Relaxed point defects in Bi3In5Se12 (Ia-3d)

Each is one defect in a periodic cell, named by the atoms that it adds and removes. Nearby atoms may have rearranged, and its site needn't be the most stable one. Unless it was free, the lattice is the bulk crystal's, which may come from another functional.

One Se vacancy (Bi12In20Se47, charge +2), relaxed in r2SCAN+rVV10:
79
Lattice="8.2355 8.2355 -8.2355 8.2355 8.2355 8.2355 8.2355 -8.2355 -8.2355" pbc="T T T"
Se 16.034 1.077 -14.02
In 12.373 -3.872 -12.339
In 14.294 0.209 -12.333
Se 18.065 2.977 -11.851
Se 12.654 1.809 -11.171
In 16.372 3.856 -10.082
Se 11.19 5.132 -10.051
Se 10.879 -0.446 -9.183
Se 9.225 -5.715 -8.639
Se 17.456 5.744 -8.617
In 8.369 0.12 -8.254
Se 15.675 2.275 -8.164
In 12.349 -2.248 -8.103
Bi 20.494 6.139 -8.148
Bi 12.52 1.631 -8.029
Se 9.502 2.611 -7.966
In 12.396 6.236 -8.022
Se 10.677 7.952 -7.226
Se 18.878 8.661 -7.214
Se 14.108 -0.589 -7.086
Se 13.518 4.442 -6.674
Se 11.235 -3.855 -6.501
Se 19.442 3.662 -6.456
In 8.371 4.097 -6.205
Bi 8.204 -4.308 -6.046
Bi 16.57 4.568 -6.045
Se 8.413 -1.07 -5.828
Se 16.069 7.383 -5.721
Se 11.853 1.507 -5.189
Se 20.912 6.777 -5.216
Se 12.758 9.762 -5.122
Se 6.571 3.166 -4.578
Se 9.976 5.111 -4.498
Se 18.145 11.473 -4.512
Bi 6.059 0.244 -4.448
In 4.252 -4.051 -4.247
In 10.08 -0.096 -4.185
In 12.48 4.032 -4.218
Bi 18.428 8.55 -4.233
Bi 10.309 8.377 -4.128
In 12.365 12.202 -4.096
Bi 13.932 -0.206 -3.976
Se 14.961 2.832 -3.947
In 14.448 8.294 -3.904
Se 6.706 -3.186 -3.606
Se 18.089 5.333 -3.611
Se 11.695 -1.735 -3.052
Se 3.577 1.565 -3.071
Se 12.811 6.508 -3.139
Se 7.764 7.115 -2.713
Se 8.571 1.118 -2.532
Se 16.169 9.445 -2.45
In 16.379 4.023 -2.162
Bi 8.367 4.029 -2.051
Bi 16.448 12.703 -1.99
Se 11.385 3.709 -1.693
Se 5.181 4.459 -1.655
Se 13.358 12.058 -1.566
Se 10.793 8.569 -1.161
Se 5.742 -0.413 -1.066
Se 13.856 0.272 -1.057
Se 15.491 5.815 -0.522
Bi 4.116 1.949 -0.285
Bi 12.669 6.132 -0.305
In 8.213 8.047 -0.342
In 16.451 0.044 -0.117
In 8.185 0.066 -0.074
In 12.319 2.047 -0.006
In 12.231 10.354 -0.013
Se 7.182 2.546 0.374
Se 9.36 5.775 0.36
Se 15.442 14.034 0.454
Se 14.005 8.736 0.914
Se 13.508 3.701 1.534
In 8.219 4.195 2.029
Se 12.041 6.65 2.932
Se 6.526 5.122 3.75
In 10.883 7.395 5.075
Se 8.385 7.38 5.555

One Se vacancy (Bi12In20Se47, charge -2), loosely relaxed in r2SCAN+rVV10:
79
Lattice="8.2355 8.2355 -8.2355 8.2355 8.2355 8.2355 8.2355 -8.2355 -8.2355" pbc="T T T"
Se 16.167 1.036 -14.084
In 14.512 0.088 -12.381
Se 17.989 3.002 -11.829
Se 12.825 1.678 -11.267
In 16.301 4.08 -10.183
Se 11.29 4.488 -9.856
Se 10.869 -0.404 -9.181
Se 9.262 -5.744 -8.711
Se 17.496 5.816 -8.657
In 8.3 -0.058 -8.266
Se 15.504 2.482 -8.327
In 12.361 6.245 -8.347
In 12.361 -2.161 -8.034
Bi 12.328 1.888 -7.974
Bi 20.697 6.209 -8.001
Se 9.376 2.41 -7.743
Se 10.751 7.868 -7.222
Se 18.978 8.599 -7.109
Se 14.066 -0.486 -7.012
Se 19.459 3.694 -6.555
Se 13.414 4.633 -6.632
Se 11.259 -3.905 -6.515
Bi 8.31 -4.124 -6.238
Bi 16.355 4.553 -6.248
In 8.273 4.054 -6.133
Se 8.509 -1.139 -5.81
Se 16.058 7.374 -5.747
Se 11.994 1.618 -5.102
Se 21.03 6.623 -5.077
Se 12.732 9.785 -5.079
Se 6.562 3.093 -4.456
Se 9.939 5.106 -4.492
Se 18.126 11.348 -4.501
In 10.229 -0.067 -4.288
Bi 5.754 0.097 -4.234
In 4.144 -4.059 -4.096
In 12.557 4.129 -4.078
In 20.515 4.103 -4.057
Bi 14.121 -0.31 -3.957
Se 15.073 2.851 -3.979
Bi 10.361 8.235 -4.048
Bi 18.666 8.315 -3.997
In 12.277 12.181 -3.972
In 14.429 8.253 -3.934
Se 6.59 -3.021 -3.71
Se 18.1 5.329 -3.718
Se 3.457 1.582 -3.234
Se 11.801 -1.698 -3.061
Se 12.791 6.563 -2.96
Se 8.696 1.058 -2.556
Se 7.876 7.187 -2.499
Se 16.197 9.318 -2.429
Bi 8.505 3.918 -2.155
In 16.453 4.082 -2.197
Bi 16.62 12.698 -2.18
Se 11.385 3.692 -1.618
Se 5.11 4.505 -1.59
Se 13.449 12.062 -1.57
Se 5.739 -0.319 -1.204
Se 13.979 0.32 -0.991
Se 10.814 8.615 -1.045
Bi 4.015 2.049 -0.368
Se 15.46 5.676 -0.438
In 8.271 0.078 -0.058
In 8.295 8.222 -0.018
In 12.365 10.368 -0.012
In 12.343 2.033 0.062
Se 7.172 2.489 0.325
Bi 12.314 6.194 0.295
Se 9.371 5.721 0.401
Se 15.52 13.955 0.397
Se 13.991 8.656 1.029
Se 13.421 3.728 1.665
In 8.269 4.067 2.01
Se 11.783 6.685 3.1
In 9.694 8.739 3.154
Se 6.534 5.043 3.688
Se 8.672 7.251 5.529
In 8.344 8.163 8.101

One Bi vacancy (Bi11In20Se48, charge -3), relaxed in r2SCAN+rVV10:
79
Lattice="8.2355 8.2355 -8.2355 8.2355 8.2355 8.2355 8.2355 -8.2355 -8.2355" pbc="T T T"
Se 15.954 1.107 -14.095
In 14.473 0.001 -12.363
In 12.333 -4.131 -12.326
Se 18.09 2.978 -11.988
Se 12.756 1.641 -11.328
In 16.56 4.153 -10.344
Se 11.276 4.497 -9.889
Se 10.758 -0.383 -9.315
Se 9.307 -5.739 -8.653
Se 15.453 2.517 -8.653
Se 17.547 5.761 -8.605
In 12.397 -2.061 -8.255
Bi 12.409 2.089 -8.285
In 12.267 6.223 -8.271
In 8.266 -0.038 -8.235
Bi 20.654 6.145 -8.186
Se 9.308 2.468 -7.869
Se 14.004 -0.367 -7.18
Se 18.994 8.617 -7.167
Se 10.734 7.872 -7.105
Se 11.282 -3.695 -6.619
Se 19.517 3.727 -6.593
Se 13.375 4.535 -6.634
Bi 16.417 4.146 -6.194
Bi 8.217 -4.291 -6.101
In 8.325 4.086 -6.137
Se 16.054 7.207 -5.754
Se 8.636 -1.063 -5.736
Se 16.865 1.071 -5.744
Se 11.973 1.622 -5.194
Se 20.991 6.591 -5.154
Se 12.866 9.984 -5.232
Se 6.597 3.058 -4.535
Se 9.851 5.265 -4.492
Se 18.066 11.278 -4.511
In 12.267 -4.104 -4.108
Bi 6.212 -0.003 -4.114
In 10.299 -0.005 -4.12
Bi 14.436 0.006 -4.113
In 12.263 4.11 -4.136
In 14.322 8.237 -4.122
Bi 18.492 8.237 -4.125
Se 6.595 -3.06 -3.714
Se 14.814 3.051 -3.74
Se 18.069 5.183 -3.739
Se 3.739 1.616 -3.057
Se 11.98 -1.62 -3.043
Se 12.887 6.477 -3.002
Se 8.633 1.053 -2.506
Se 16.056 9.265 -2.49
Se 7.729 7.137 -2.398
In 16.431 4.13 -2.056
Bi 8.208 4.302 -2.147
Bi 16.412 12.315 -2.056
Se 11.274 3.696 -1.626
Se 5.144 4.453 -1.623
Se 13.377 11.931 -1.608
Se 5.766 -0.406 -1.051
Se 14.007 0.372 -1.061
Se 10.736 8.589 -1.139
Se 15.461 5.731 -0.327
Bi 12.372 6.254 -0.166
In 0.072 -0.005 -0.007
In 8.265 0.03 -0.008
In 12.393 2.066 0.008
In 8.303 8.243 -0.006
In 12.274 10.235 0.024
Bi 4.141 1.976 0.171
Se 7.218 2.498 0.316
Se 9.295 5.739 0.412
Se 15.455 13.953 0.402
Se 14.002 8.627 1.046
Se 13.379 3.786 1.61
In 8.186 4.097 2.047
Se 11.967 6.612 3.052
Se 6.579 5.178 3.735
In 12.331 4.122 4.078
In 10.316 8.238 4.112
Se 8.629 7.171 5.733

One Bi vacancy (Bi11In20Se48, charge -2, atomic moments summing to 0.6 μB), relaxed in r2SCAN+rVV10:
79
Lattice="8.2355 8.2355 -8.2355 8.2355 8.2355 8.2355 8.2355 -8.2355 -8.2355" pbc="T T T"
Se 15.924 1.145 -14.085
In 14.446 -0.003 -12.362
Se 18.094 2.994 -12.017
Se 12.748 1.641 -11.316
In 16.552 4.133 -10.344
Se 11.273 4.505 -9.879
Se 10.748 -0.375 -9.313
Se 15.456 2.506 -8.652
Se 9.298 -5.737 -8.632
Se 17.542 5.754 -8.616
In 12.394 -2.048 -8.263
Bi 12.406 2.091 -8.298
In 12.272 6.22 -8.252
In 8.263 -0.027 -8.237
Bi 20.646 6.138 -8.175
Se 9.302 2.473 -7.859
Se 14.016 -0.367 -7.193
Se 18.983 8.614 -7.17
Se 10.726 7.881 -7.099
Se 11.294 -3.689 -6.627
Se 19.516 3.718 -6.603
Se 13.382 4.533 -6.63
Bi 16.421 4.163 -6.199
Bi 8.256 -4.184 -6.114
In 8.315 4.104 -6.137
Se 16.057 7.205 -5.75
Se 8.631 -1.052 -5.733
Se 16.869 1.079 -5.731
Se 11.973 1.619 -5.202
Se 20.98 6.591 -5.168
Se 12.835 9.965 -5.234
Se 6.593 3.045 -4.546
Se 9.855 5.253 -4.469
Se 18.072 11.283 -4.51
In 12.283 -4.097 -4.114
Bi 6.2 -0.006 -4.112
In 10.31 -0.003 -4.116
Bi 14.442 0.013 -4.112
In 12.275 4.102 -4.136
In 20.57 4.102 -4.104
In 14.323 8.237 -4.124
Bi 18.48 8.24 -4.126
Se 6.594 -3.045 -3.7
Se 14.815 3.053 -3.744
Se 18.075 5.179 -3.738
Se 11.981 -1.618 -3.035
Se 3.74 1.622 -3.046
Se 12.863 6.492 -3.003
Se 8.627 1.046 -2.505
Se 16.055 9.266 -2.494
Se 7.7 7.101 -2.404
In 16.438 4.116 -2.06
Bi 8.242 4.209 -2.14
Bi 16.409 12.293 -2.049
Se 11.285 3.695 -1.621
Se 5.171 4.489 -1.645
Se 13.378 11.928 -1.614
Se 10.728 8.576 -1.149
Se 5.757 -0.397 -1.039
Se 14.016 0.37 -1.044
Se 15.455 5.732 -0.342
Bi 12.382 6.257 -0.157
In 0.088 -0.015 -0.022
In 8.263 0.022 -0.004
In 12.388 2.057 0.012
In 8.319 8.249 0.011
In 12.275 10.233 0.005
Bi 4.151 1.976 0.155
Se 7.21 2.498 0.332
Se 9.287 5.736 0.393
Se 15.453 13.96 0.401
Se 13.995 8.619 1.037
Se 13.409 3.746 1.636
In 8.192 4.11 2.051
Se 11.97 6.606 3.042
Se 6.581 5.177 3.741
In 12.333 4.126 4.095
In 10.32 8.237 4.113
Se 8.631 7.162 5.721

One In vacancy (Bi12In19Se48, charge -3), relaxed in r2SCAN+rVV10:
79
Lattice="8.2355 8.2355 -8.2355 8.2355 8.2355 8.2355 8.2355 -8.2355 -8.2355" pbc="T T T"
Se 16.079 1.057 -13.991
In 14.419 -0.005 -12.353
In 12.409 4.153 -12.24
Se 18.148 3.019 -11.994
Se 12.759 1.64 -11.302
In 16.515 4.032 -10.309
Se 11.307 4.495 -9.815
Se 10.678 -0.35 -9.342
Se 9.284 -5.697 -8.619
Se 15.46 2.424 -8.625
Se 17.51 5.709 -8.643
Bi 12.562 2.063 -8.429
In 12.304 -2.039 -8.325
In 12.389 6.217 -8.257
In 16.485 8.193 -8.263
In 8.247 0.033 -8.211
Bi 20.802 6.16 -8.042
Se 9.269 2.516 -7.828
Se 13.925 -0.407 -7.2
Se 10.747 7.854 -7.121
Se 18.912 8.58 -7.133
Se 19.551 3.729 -6.655
Se 11.305 -3.701 -6.643
Se 13.425 4.527 -6.628
Bi 8.036 -4.296 -6.18
In 8.277 4.198 -6.164
Bi 16.341 4.612 -6.184
Se 8.645 -1.074 -5.772
Se 16.854 0.993 -5.775
Se 15.737 7.332 -5.746
Se 11.96 1.645 -5.187
Se 20.987 6.595 -5.169
Se 13.059 9.857 -5.018
Se 6.671 3.071 -4.522
Se 9.908 5.215 -4.48
Se 18.074 11.225 -4.495
In 12.338 -4.088 -4.159
Bi 6.09 -0.006 -4.113
In 10.303 -0.008 -4.118
Bi 14.519 0.002 -4.115
In 12.33 4.082 -4.081
Bi 10.856 8.236 -4.119
Bi 17.91 8.231 -4.122
Se 14.837 3.034 -3.767
Se 6.672 -3.074 -3.713
Se 18.073 5.235 -3.745
Se 13.056 6.604 -3.223
Se 3.744 1.658 -3.141
Se 11.967 -1.652 -3.049
Se 8.644 1.059 -2.465
Se 7.85 7.175 -2.483
Se 15.737 9.134 -2.495
In 16.439 4.098 -2.103
Bi 8.037 4.293 -2.058
Bi 16.343 11.851 -2.056
Se 5.134 4.512 -1.691
Se 11.3 3.694 -1.594
Se 13.428 11.935 -1.61
Se 5.741 -0.339 -1.08
Se 10.752 8.613 -1.118
Se 13.923 0.405 -1.034
Bi 12.475 6.156 -0.51
Se 15.402 5.727 -0.417
In 16.42 0.114 -0.038
In 8.188 8.121 0.037
In 12.4 10.243 0.022
In 12.302 2.037 0.091
Se 7.168 2.505 0.408
Se 9.285 5.697 0.385
Se 15.46 14.04 0.385
Bi 4.242 2.072 0.503
Se 13.979 8.561 1.086
Se 13.367 3.726 1.69
In 8.205 4.128 2.1
Se 11.976 6.573 3.148
Se 6.605 5.193 3.764
In 12.411 12.315 4.006
In 10.294 8.238 4.119
Se 8.615 7.248 5.775

One interstitial Se atom (Bi12In20Se49, charge -2), loosely relaxed in r2SCAN+rVV10:
81
Lattice="8.2355 8.2355 -8.2355 8.2355 8.2355 8.2355 8.2355 -8.2355 -8.2355" pbc="T T T"
Se 15.99 0.788 -14.351
In 14.235 -0.073 -12.647
Se 18.466 3.455 -11.743
Se 12.455 1.5 -11.566
Se 15.61 2.085 -11.46
In 16.606 4.141 -9.979
Se 11.283 4.345 -9.847
Se 10.742 -0.292 -9.197
Se 9.346 -5.855 -8.723
Se 17.684 5.851 -8.419
In 12.308 6.134 -8.318
In 12.321 -2.019 -8.207
In 8.253 -0.145 -8.243
Se 15.42 2.562 -8.228
Bi 20.676 5.951 -8.205
In 16.432 0.042 -8.054
Bi 12.176 2.055 -7.864
Se 9.239 2.459 -7.668
Se 19.024 8.803 -7.256
Se 10.801 7.815 -7.189
Se 13.937 -0.365 -7.069
Se 11.169 -3.744 -6.745
Se 19.617 3.562 -6.729
Se 13.299 4.551 -6.562
Bi 16.568 3.995 -5.983
In 8.316 4.224 -6.028
Se 8.527 -1.22 -5.752
Se 15.938 7.19 -5.823
Se 17.01 1.057 -5.599
Bi 7.943 -4.529 -5.436
Se 20.789 6.484 -5.34
Se 12.716 9.947 -5.231
Se 11.86 1.678 -5.036
Se 17.937 11.385 -4.624
Se 6.605 3.116 -4.493
Bi 18.409 8.55 -4.462
Se 9.857 5.365 -4.363
In 10.212 -0.138 -4.192
In 14.437 8.402 -4.163
Bi 14.319 -0.019 -4.078
In 12.333 4.299 -4.073
In 20.455 12.333 -4.135
Bi 6.309 -0.174 -3.891
Se 14.799 3.077 -3.797
Bi 9.673 8.825 -3.757
Se 18.138 5.181 -3.7
Se 6.596 -2.975 -3.351
Se 12.032 -1.61 -3.171
Se 3.832 1.615 -3.024
Se 12.774 6.776 -3.05
Se 8.668 1 -2.506
Se 7.479 7.161 -2.475
Se 16.162 9.289 -2.463
Bi 7.982 4.379 -2.172
In 16.53 3.993 -2.133
Se 13.505 11.959 -1.78
Bi 16.488 12.21 -1.848
Se 5.081 4.568 -1.655
Se 11.466 3.741 -1.587
Se 14.103 0.301 -1.107
Se 10.581 8.653 -1.057
Se 5.773 -0.431 -1.02
Se 15.476 5.618 -0.436
Bi 12.739 6.145 -0.318
In 12.449 10.226 -0.239
In 8.274 0.072 0.009
Bi 4.002 2.058 0.031
In 12.624 2.078 -0.037
Se 9.278 5.819 0.235
Se 7.095 2.48 0.277
Se 15.488 13.919 0.388
Se 14.007 8.594 0.929
Se 13.479 3.75 1.732
In 8.165 4.179 1.823
Se 12.099 6.562 3.076
Se 6.709 5.293 3.619
In 4.335 4.275 3.729
In 12.307 12.277 4.069
In 10.465 8.159 4.187
Se 8.712 6.965 5.631
In 8.507 8.101 7.958

One interstitial Se atom (Bi12In20Se49, charge -1, atomic moments summing to 0.7 μB), relaxed in r2SCAN+rVV10:
81
Lattice="8.2355 8.2355 -8.2355 8.2355 8.2355 8.2355 8.2355 -8.2355 -8.2355" pbc="T T T"
Se 15.97 0.816 -14.386
In 14.253 -0.207 -12.766
Se 18.323 3.389 -11.748
Se 12.707 1.537 -11.545
Se 15.539 2.153 -11.535
In 16.578 4.219 -9.957
Se 11.291 4.32 -9.838
Se 10.769 -0.24 -9.232
Se 9.341 -5.872 -8.71
Se 17.679 5.88 -8.376
In 8.262 -0.114 -8.251
Se 15.467 2.556 -8.268
Bi 20.668 5.913 -8.276
In 12.328 6.107 -8.306
In 12.328 -1.986 -8.211
In 16.472 0.034 -8.052
Bi 12.192 2.048 -7.846
Se 9.259 2.467 -7.66
Se 10.798 7.788 -7.198
Se 19.007 8.86 -7.236
Se 13.966 -0.354 -7.074
Se 11.159 -3.707 -6.738
Se 19.595 3.528 -6.726
Se 13.363 4.556 -6.545
Bi 16.625 3.92 -5.995
In 8.311 4.229 -6.037
Se 8.527 -1.178 -5.749
Se 16.042 7.285 -5.749
Se 17.009 1.031 -5.588
Bi 7.915 -4.405 -5.499
Se 20.715 6.459 -5.387
Se 12.611 9.923 -5.196
Se 11.88 1.664 -5.015
Se 17.983 11.385 -4.579
Se 6.595 3.129 -4.497
Bi 18.441 8.551 -4.464
Se 9.87 5.354 -4.364
In 10.209 -0.126 -4.161
In 14.418 8.448 -4.159
Bi 14.327 -0.007 -4.052
In 12.371 4.291 -4.074
Bi 6.3 -0.112 -3.89
Se 14.817 3.038 -3.775
Bi 9.624 8.661 -3.846
Se 18.132 5.178 -3.687
Se 6.599 -2.927 -3.364
Se 11.995 -1.657 -3.156
Se 12.824 6.754 -3.054
Se 3.837 1.624 -2.996
Se 8.671 1.033 -2.485
Se 7.475 7.155 -2.525
Se 16.163 9.303 -2.466
Bi 7.973 4.353 -2.157
In 16.532 3.988 -2.114
Bi 16.48 12.2 -1.881
Se 13.46 11.922 -1.779
Se 5.084 4.59 -1.653
Se 11.464 3.758 -1.6
Se 14.073 0.28 -1.108
Se 10.572 8.592 -1.123
Se 5.776 -0.433 -0.999
Se 15.506 5.626 -0.41
Bi 12.756 6.14 -0.314
In 12.396 10.179 -0.245
In 12.615 2.087 -0.058
In 8.263 0.104 0.027
Bi 3.982 2.066 0.049
Se 9.266 5.797 0.244
Se 7.071 2.499 0.31
Se 15.459 13.899 0.372
Se 14.01 8.601 0.925
Se 13.443 3.769 1.722
In 8.179 4.172 1.866
Se 12.114 6.596 3.079
Se 6.691 5.248 3.656
In 4.297 4.252 3.751
In 12.231 4.143 4.115
In 12.291 12.278 4.086
In 10.477 8.163 4.216
Se 8.703 6.964 5.624
In 8.5 8.074 7.96

One interstitial Bi atom (Bi13In20Se48, charge +3), relaxed in r2SCAN+rVV10:
81
Lattice="8.2355 8.2355 -8.2355 8.2355 8.2355 8.2355 8.2355 -8.2355 -8.2355" pbc="T T T"
Se 15.705 1.415 -14.285
In 12.42 -3.927 -12.39
In 14.549 0.15 -12.359
In 20.618 4.165 -12.292
In 12.323 4.185 -12.161
Se 18.363 2.711 -11.605
Se 12.767 1.661 -11.261
In 16.462 3.988 -10.414
Se 11.321 4.592 -9.724
Se 10.702 -0.399 -9.337
Se 9.648 -6.03 -9.001
Se 17.504 5.611 -8.692
Se 15.371 2.463 -8.64
Bi 12.437 2.101 -8.33
In 16.5 8.042 -8.298
In 12.208 -2.18 -8.234
In 16.284 -0.061 -8.198
Bi 20.585 6.165 -8.179
In 12.346 6.322 -8.088
Se 9.282 2.475 -7.928
Se 13.848 -0.457 -7.201
Se 18.943 8.536 -7.183
Se 10.416 7.472 -6.828
Se 19.547 3.806 -6.596
Se 13.44 4.537 -6.577
Se 10.938 -3.366 -6.327
In 8.304 4.149 -6.265
Bi 7.702 -3.568 -6.171
Bi 16.368 4.219 -6.176
Se 8.571 -0.8 -5.858
Se 16.785 1.054 -5.757
Se 16.053 7.149 -5.768
Se 13.101 10.15 -5.528
Se 12.052 1.648 -5.164
Se 21.057 6.747 -5.153
Bi 6.207 0.373 -4.498
Se 6.675 3.173 -4.534
Se 9.981 4.921 -4.427
Se 18.114 11.303 -4.423
In 14.268 8.24 -4.258
In 10.398 -0.022 -4.17
Bi 14.418 -0.006 -4.184
In 12.553 4.08 -4.038
Bi 18.517 8.154 -4.036
Se 14.987 3.084 -3.658
Se 18.133 5.216 -3.718
Se 6.59 -2.919 -3.637
Bi 10.295 7.694 -3.562
Se 3.82 1.735 -3.322
Se 11.943 -1.651 -2.985
Se 12.838 6.585 -2.922
Se 16.003 9.271 -2.631
Se 8.656 0.949 -2.548
Se 7.755 7.053 -2.471
Bi 8.605 3.747 -2.058
Bi 16.494 12.309 -2.056
In 16.617 4.125 -1.938
Se 5.305 4.614 -1.653
Se 11.4 3.699 -1.557
Se 13.484 11.927 -1.649
Se 5.761 -0.476 -1.181
Se 13.996 0.415 -1.141
Se 10.62 8.543 -0.799
Bi 4.662 2.073 -0.554
Se 15.291 5.762 -0.477
In 16.413 8.264 -0.197
In 16.41 -0.046 -0.077
In 12.305 10.376 -0.02
In 12.38 1.959 0.066
Se 7.433 2.38 0.315
Se 9.18 5.686 0.419
Bi 11.978 6.151 0.383
Se 15.347 13.998 0.408
Se 13.928 8.634 0.945
Se 13.161 3.796 1.741
Bi 2.051 2.05 2.049
In 8.21 4.055 2.153
Se 11.943 6.666 3.176
Se 6.574 5.228 3.703
In 10.209 8.298 4.147
Se 8.656 7.095 5.757

One interstitial Bi atom (Bi13In20Se48, charge +2, atomic moments summing to 0.7 μB), relaxed in r2SCAN+rVV10:
81
Lattice="8.2355 8.2355 -8.2355 8.2355 8.2355 8.2355 8.2355 -8.2355 -8.2355" pbc="T T T"
Se 15.681 1.389 -14.269
In 12.356 -3.981 -12.357
In 14.522 0.143 -12.368
In 12.302 4.158 -12.274
Se 18.388 2.877 -11.379
Se 12.726 1.653 -11.302
In 16.394 4.162 -10.407
Se 11.365 4.568 -9.816
Se 10.746 -0.42 -9.313
Se 9.634 -5.957 -8.752
Se 15.364 2.493 -8.7
Se 17.467 5.695 -8.653
Bi 12.499 2.133 -8.413
In 16.534 8.144 -8.28
In 16.304 -0.031 -8.237
In 12.415 6.322 -8.249
In 12.196 -2.209 -8.141
Bi 20.659 6.228 -8.082
Se 9.275 2.497 -7.959
Se 13.86 -0.453 -7.217
Se 18.978 8.591 -7.155
Se 10.387 7.265 -7.005
Se 19.557 3.834 -6.61
Se 13.447 4.593 -6.607
Se 10.95 -3.609 -6.392
In 8.225 4.123 -6.302
Bi 7.849 -3.632 -6.185
Bi 16.308 4.295 -6.167
Se 8.613 -0.827 -5.825
Se 16.751 1.1 -5.809
Se 16.081 7.188 -5.757
Bi 10.275 9.799 -5.68
Se 13.119 10.141 -5.501
Se 12.082 1.692 -5.229
Se 21.029 6.703 -5.121
Bi 6.184 0.362 -4.493
Se 6.632 3.168 -4.524
Se 9.941 4.849 -4.482
Se 18.075 11.29 -4.463
Bi 14.408 -0.029 -4.252
In 10.446 0.036 -4.196
In 14.292 8.258 -4.244
In 12.299 -3.98 -4.085
In 12.549 4.095 -4.061
Bi 18.498 8.109 -3.99
Se 6.545 -2.878 -3.727
Se 14.983 3.087 -3.667
Se 18.097 5.194 -3.692
Bi 10.288 7.499 -3.389
Se 3.757 1.7 -3.288
Se 11.975 -1.572 -2.975
Se 12.941 6.551 -2.916
Se 8.691 0.976 -2.57
Se 16.03 9.242 -2.582
Se 7.637 7.034 -2.438
Bi 8.608 3.746 -2.089
Bi 16.447 12.245 -2.097
In 16.624 4.035 -1.911
Se 13.511 11.945 -1.704
Se 11.399 3.714 -1.585
Se 5.227 4.575 -1.617
Se 5.803 -0.38 -1.214
Se 14.025 0.447 -1.139
Se 10.669 8.602 -0.743
Bi 4.521 2.091 -0.483
Se 15.365 5.736 -0.439
In 16.49 8.229 -0.147
In 12.38 10.43 -0.009
In 12.403 1.994 0.052
Se 7.38 2.42 0.303
Se 9.198 5.714 0.389
Bi 11.99 6.204 0.365
Se 15.332 14.048 0.41
Se 13.971 8.641 0.938
Se 13.218 3.823 1.692
In 8.207 4.077 2.105
Se 11.906 6.69 3.137
Se 6.539 5.222 3.645
In 10.154 8.316 4.091
Se 8.621 7.073 5.683
In 8.253 8.228 8.066

One interstitial In atom (Bi12In21Se48, charge +3), relaxed in r2SCAN+rVV10:
81
Lattice="8.2355 8.2355 -8.2355 8.2355 8.2355 8.2355 8.2355 -8.2355 -8.2355" pbc="T T T"
Se 15.779 1.452 -14.354
In 12.452 -3.921 -12.383
In 14.573 0.211 -12.421
In 20.571 4.104 -12.339
In 12.333 4.207 -12.16
Se 18.3 2.652 -11.787
Se 12.76 1.674 -11.291
In 16.472 3.939 -10.441
Se 11.315 4.629 -9.701
Se 10.713 -0.418 -9.386
Se 9.686 -6.108 -8.919
Se 15.33 2.471 -8.655
Se 17.534 5.576 -8.734
In 16.217 -0.046 -8.267
Bi 12.379 2.249 -8.287
Bi 20.493 6.141 -8.283
In 16.444 7.972 -8.283
In 12.17 -2.203 -8.228
In 12.287 6.352 -8.003
Se 9.279 2.445 -7.943
Se 13.82 -0.496 -7.177
Se 18.917 8.527 -7.199
Se 10.339 7.549 -6.787
Se 19.57 3.806 -6.586
Se 13.419 4.528 -6.564
Se 10.899 -3.551 -6.393
In 8.323 4.152 -6.287
Bi 7.739 -3.564 -6.154
In 10.229 10.228 -6.238
Bi 16.45 4.138 -6.014
Se 8.593 -0.805 -5.89
Se 16.771 1.048 -5.79
Se 16.05 7.097 -5.763
Se 12.92 10.074 -5.576
Se 21.077 6.769 -5.167
Se 12.057 1.647 -5.13
Se 6.685 3.155 -4.564
Bi 6.183 0.355 -4.534
Se 9.973 4.908 -4.422
Se 18.12 11.33 -4.416
In 14.257 8.239 -4.303
Bi 14.386 -0.08 -4.246
In 10.364 0.002 -4.159
Bi 18.646 8.213 -4.101
In 12.557 4.082 -4.021
Se 18.146 5.183 -3.712
Se 6.593 -2.909 -3.619
Se 15.012 3.074 -3.62
Bi 10.314 7.703 -3.584
Se 3.832 1.733 -3.322
Se 11.938 -1.676 -3.072
Se 12.857 6.58 -2.92
Se 15.97 9.293 -2.663
Se 8.61 0.917 -2.528
Se 7.747 7.078 -2.53
Bi 8.578 3.723 -2.068
Bi 16.409 12.253 -2.078
In 16.689 4.062 -1.895
Se 5.318 4.626 -1.651
Se 13.395 11.918 -1.665
Se 11.378 3.686 -1.552
Se 13.948 0.412 -1.182
Se 5.707 -0.485 -1.141
Se 10.585 8.559 -0.814
Bi 4.667 2.088 -0.51
Se 15.324 5.712 -0.481
In 16.436 8.204 -0.264
In 16.347 -0.092 -0.129
In 12.293 10.342 0.001
In 12.376 1.96 0.084
Se 7.428 2.346 0.341
Se 9.141 5.703 0.394
Bi 11.943 6.146 0.366
Se 15.306 13.962 0.391
Se 13.946 8.602 0.906
Se 13.159 3.811 1.734
In 8.225 4.054 2.132
Se 11.918 6.677 3.16
Se 6.552 5.143 3.708
In 10.197 8.329 4.148
Se 8.651 7.063 5.72
